Relaxed structures: P21/m In6S7(001) on P63mc BeO(10-10)

2 cells of In6S7(001) on 6 of BeO(10-10), with [010] along [1-210]; the film is strained by +3.8% and −4.3% in the plane and +0.5% along its normal. The learned potential PET-MAD placed the film on the substrate, for up to three pairs of terminations. DFT then relaxed up to 6 Å on each side of the interface, with the rest of the substrate held and the rest of the film rigid, and the same atoms of each slab alone.

The interface (84 Be, 48 In, 84 O and 56 S atoms), relaxed in r2SCAN+rVV10:
272
Lattice="8.0661 0 0 0 8.7324 0 0 0 64" pbc="T T F"
O 2.688 2.743 6.969
O 5.376 2.743 6.969
O 8.065 2.743 6.969
O 2.688 7.109 6.969
O 5.376 7.109 6.969
O 8.065 7.109 6.969
Be 2.687 4.226 7.191
Be 5.376 4.226 7.191
Be 8.065 4.226 7.191
Be 2.687 8.592 7.191
Be 5.376 8.592 7.191
Be 8.065 8.592 7.191
Be 1.344 2.197 7.603
Be 4.032 2.197 7.603
Be 6.721 2.197 7.603
Be 1.344 6.563 7.603
Be 4.032 6.563 7.603
Be 6.721 6.563 7.603
O 1.342 0.538 7.668
O 4.031 0.538 7.668
O 6.72 0.538 7.668
O 1.342 4.905 7.668
O 4.031 4.905 7.668
O 6.72 4.905 7.668
O 1.343 2.722 9.261
O 4.032 2.722 9.261
O 6.721 2.722 9.261
Be 1.344 4.351 9.292
Be 4.033 4.351 9.292
Be 6.722 4.351 9.292
O 1.343 7.088 9.261
O 4.032 7.088 9.261
O 6.721 7.088 9.261
Be 1.344 8.717 9.292
Be 4.033 8.717 9.292
Be 6.722 8.717 9.292
O 0 0.537 10.019
O 2.689 0.537 10.019
O 5.377 0.537 10.019
Be 0 2.193 10.013
Be 2.688 2.193 10.013
Be 5.377 2.193 10.013
O 0 4.903 10.019
O 2.689 4.903 10.019
O 5.377 4.903 10.019
Be 0 6.559 10.013
Be 2.688 6.559 10.013
Be 5.377 6.559 10.013
Be 0 0 11.574
Be 2.689 0 11.574
Be 5.377 0 11.574
O 0 2.716 11.574
O 2.689 2.716 11.574
O 5.377 2.716 11.574
Be 0 4.366 11.574
Be 2.689 4.366 11.574
Be 5.377 4.366 11.574
O 0 7.082 11.574
O 2.689 7.082 11.574
O 5.377 7.082 11.574
O 1.344 0.533 12.35
O 4.033 0.533 12.35
O 6.722 0.533 12.35
Be 1.344 2.183 12.35
Be 4.033 2.183 12.35
Be 6.722 2.183 12.35
O 1.344 4.899 12.35
O 4.033 4.899 12.35
O 6.722 4.899 12.35
Be 1.344 6.549 12.35
Be 4.033 6.549 12.35
Be 6.722 6.549 12.35
Be 1.344 0 13.902
Be 4.033 0 13.902
Be 6.722 0 13.902
O 1.344 2.716 13.902
O 4.033 2.716 13.902
O 6.722 2.716 13.902
Be 1.344 4.366 13.902
Be 4.033 4.366 13.902
Be 6.722 4.366 13.902
O 1.344 7.082 13.902
O 4.033 7.082 13.902
O 6.722 7.082 13.902
O 0 0.533 14.678
O 2.689 0.533 14.678
O 5.377 0.533 14.678
Be 0 2.183 14.678
Be 2.689 2.183 14.678
Be 5.377 2.183 14.678
O 0 4.899 14.678
O 2.689 4.899 14.678
O 5.377 4.899 14.678
Be 0 6.549 14.678
Be 2.689 6.549 14.678
Be 5.377 6.549 14.678
Be 0 0 16.231
Be 2.689 0 16.231
Be 5.377 0 16.231
O 0 2.716 16.231
O 2.689 2.716 16.231
O 5.377 2.716 16.231
Be 0 4.366 16.231
Be 2.689 4.366 16.231
Be 5.377 4.366 16.231
O 0 7.082 16.231
O 2.689 7.082 16.231
O 5.377 7.082 16.231
O 1.344 0.533 17.007
O 4.033 0.533 17.007
O 6.722 0.533 17.007
Be 1.344 2.183 17.007
Be 4.033 2.183 17.007
Be 6.722 2.183 17.007
O 1.344 4.899 17.007
O 4.033 4.899 17.007
O 6.722 4.899 17.007
Be 1.344 6.549 17.007
Be 4.033 6.549 17.007
Be 6.722 6.549 17.007
O 4.033 2.717 18.549
Be 1.342 0.015 18.575
Be 4.033 0.013 18.57
Be 6.724 0.015 18.575
O 1.339 2.72 18.563
O 6.727 2.72 18.563
Be 1.344 4.366 18.569
Be 4.033 4.363 18.567
Be 6.722 4.366 18.569
O 1.344 7.079 18.568
O 4.033 7.08 18.564
O 6.722 7.079 18.568
O 0 0.534 19.319
O 2.691 0.531 19.317
O 5.375 0.531 19.317
Be 2.678 2.165 19.296
Be 5.388 2.165 19.295
O 0 4.9 19.319
O 2.702 4.906 19.349
O 5.364 4.906 19.35
Be 0 6.539 19.309
Be 2.688 6.544 19.298
Be 5.378 6.544 19.298
Be 0 2.165 19.351
O 0 2.714 20.95
O 2.702 2.725 20.863
O 5.364 2.725 20.862
Be 0 4.357 20.935
O 0 7.087 20.93
O 2.698 7.074 20.922
O 5.368 7.074 20.922
Be 0 0.035 20.98
Be 2.681 0.025 20.981
Be 5.385 0.025 20.981
Be 2.657 4.358 20.953
Be 5.409 4.358 20.953
Be 4.033 2.038 21.364
Be 1.343 6.446 21.448
Be 4.033 6.448 21.426
Be 6.722 6.446 21.448
O 1.347 0.542 21.605
O 6.719 0.542 21.605
O 4.033 0.561 21.614
Be 1.367 2.072 21.591
Be 6.698 2.072 21.591
O 1.328 4.94 21.603
O 6.738 4.94 21.605
O 4.033 4.926 21.762
S 1.909 2.877 23.631
S 6.149 2.876 23.631
In 4.029 4.483 24.025
In 8.061 4.506 24.314
S 2.004 6.192 24.455
S 6.053 6.192 24.456
In 2.011 1.774 25.853
In 6.047 1.774 25.853
S 4.029 3.238 26.431
In 2.019 7.821 26.352
In 6.038 7.822 26.353
S 8.062 3.187 26.618
S 4.029 7.111 27.802
S 8.062 7.113 27.791
In 2.021 4.75 28.207
In 6.042 4.75 28.208
S 2.011 1.203 29.147
S 6.044 1.203 29.147
In 4.028 8.548 29.989
In 8.061 8.548 29.989
S 4.03 4.016 30.244
S 8.063 4.016 30.244
In 2.013 2.62 31.242
In 6.046 2.62 31.242
S 2.015 7.013 31.244
S 6.048 7.013 31.244
S 4.032 1.056 32.3
S 8.065 1.056 32.3
In 4.03 5.456 32.303
In 8.063 5.456 32.303
S 2.014 4.058 33.303
S 6.047 4.058 33.303
In 2.014 8.26 33.553
In 6.047 8.26 33.553
S 4.031 6.873 34.396
S 8.064 6.873 34.396
In 4.031 3.612 35.541
In 8.064 3.612 35.541
S 2.015 1.06 35.631
S 6.048 1.06 35.631
In 4.03 0.223 36.989
In 8.063 0.223 36.989
S 2.014 5.151 37.284
S 6.047 5.151 37.284
In 4.031 6.507 38.193
In 8.064 6.507 38.193
S 4.032 2.167 38.703
S 8.065 2.167 38.703
In 2.013 3.765 39.469
In 6.046 3.765 39.469
S 2.013 8.176 40.115
S 6.046 8.176 40.115
S 4.029 5.239 40.353
S 8.062 5.239 40.353
In 4.029 0.91 41.005
In 8.062 0.91 41.005
S 2.011 2.513 41.771
S 6.044 2.513 41.771
In 2.01 6.896 42.266
In 6.043 6.896 42.266
S 4.027 8.255 43.183
S 8.06 8.255 43.183
In 2.014 4.455 43.488
In 6.047 4.455 43.488
S 4.028 3.612 44.843
S 8.061 3.612 44.843
In 2.003 1.057 44.927
In 6.037 1.057 44.927
S 2.011 6.539 46.074
S 6.044 6.539 46.074
In 4.028 5.151 46.917
In 8.061 5.151 46.917
S 4.03 0.619 47.171
S 8.063 0.619 47.171
S 2.015 3.616 48.171
S 6.048 3.616 48.171
In 2.013 7.956 48.169
In 6.046 7.956 48.169
In 4.03 2.058 49.23
In 8.063 2.058 49.23
S 4.032 6.391 49.227
S 8.065 6.391 49.227
S 2.014 0.66 50.23
S 6.047 0.66 50.23
In 2.014 4.863 50.48
In 6.047 4.863 50.48
S 4.031 3.475 51.324
S 8.064 3.475 51.324
In 0.016 8.685 52.268
In 4.049 8.685 52.268
S 2.014 6.272 52.684
S 6.047 6.272 52.684
S 2.008 1.61 53.928
S 6.042 1.61 53.928
In 4.03 5.511 54.089
In 8.063 5.511 54.089
In 4.025 2.892 54.904
In 8.058 2.892 54.904
S 4.029 7.281 55.851
S 8.062 7.281 55.851
In 2.007 0.218 56.064
In 6.04 0.218 56.064
S 4.018 1.651 57.073
S 8.051 1.651 57.073

The strained slab of P21/m In6S7(001) alone (48 In and 56 S atoms), relaxed in r2SCAN+rVV10:
104
Lattice="8.0661 0 0 0 8.7324 0 0 0 48" pbc="T T F"
S 2.001 2.918 7.152
S 6.033 2.918 7.151
In 4.02 4.343 8.154
In 8.053 4.342 8.154
S 2.006 6.002 8.413
S 6.04 6.002 8.413
In 2.004 1.68 9.325
In 6.037 1.68 9.324
In 2.007 7.791 10.153
In 6.04 7.791 10.153
S 4.02 2.958 10.309
S 8.053 2.958 10.309
S 4.024 7.047 11.573
S 8.056 7.048 11.573
In 2.017 4.621 11.927
In 6.05 4.621 11.927
S 2.007 1.115 12.911
S 6.04 1.115 12.911
In 4.024 8.46 13.753
In 8.057 8.46 13.753
S 4.025 3.928 14.007
S 8.058 3.928 14.007
In 2.009 2.532 15.005
In 6.042 2.532 15.005
S 2.011 6.925 15.008
S 6.044 6.925 15.008
S 4.027 0.968 16.064
S 8.06 0.968 16.064
In 4.026 5.368 16.067
In 8.059 5.368 16.067
S 2.009 3.97 17.066
S 6.042 3.97 17.066
In 2.009 8.172 17.317
In 6.042 8.172 17.317
S 4.027 6.785 18.16
S 8.06 6.785 18.16
In 4.026 3.524 19.305
In 8.059 3.524 19.305
S 2.011 0.972 19.395
S 6.044 0.972 19.395
In 4.025 0.135 20.753
In 8.058 0.135 20.753
S 2.01 5.063 21.048
S 6.043 5.063 21.048
In 4.026 6.419 21.957
In 8.059 6.419 21.957
S 4.027 2.078 22.467
S 8.06 2.078 22.467
In 2.008 3.677 23.233
In 6.041 3.677 23.233
S 2.009 8.088 23.879
S 6.042 8.088 23.879
S 4.025 5.151 24.117
S 8.058 5.151 24.117
In 4.025 0.822 24.769
In 8.058 0.822 24.769
S 2.006 2.425 25.534
S 6.039 2.425 25.534
In 2.005 6.808 26.03
In 6.038 6.808 26.03
S 4.023 8.167 26.947
S 8.056 8.167 26.947
In 2.01 4.367 27.252
In 6.043 4.367 27.252
S 4.024 3.524 28.606
S 8.057 3.524 28.606
In 1.999 0.969 28.691
In 6.032 0.969 28.691
S 2.007 6.45 29.838
S 6.04 6.45 29.838
In 4.024 5.062 30.68
In 8.057 5.062 30.68
S 4.025 0.531 30.935
S 8.058 0.531 30.935
S 2.011 3.528 31.935
S 6.044 3.528 31.935
In 2.009 7.868 31.933
In 6.042 7.868 31.933
In 4.026 1.97 32.994
In 8.059 1.97 32.994
S 4.027 6.303 32.991
S 8.06 6.303 32.991
S 2.009 0.572 33.994
S 6.042 0.572 33.994
In 2.009 4.775 34.244
In 6.042 4.775 34.244
S 4.027 3.387 35.087
S 8.06 3.387 35.087
In 0.012 8.597 36.032
In 4.045 8.597 36.032
S 2.009 6.184 36.448
S 6.042 6.184 36.448
S 2.004 1.522 37.692
S 6.037 1.522 37.692
In 4.026 5.423 37.852
In 8.059 5.423 37.852
In 4.021 2.804 38.668
In 8.053 2.804 38.668
S 4.024 7.193 39.614
S 8.057 7.193 39.614
In 2.003 0.129 39.827
In 6.036 0.129 39.827
S 4.013 1.563 40.836
S 8.046 1.563 40.836
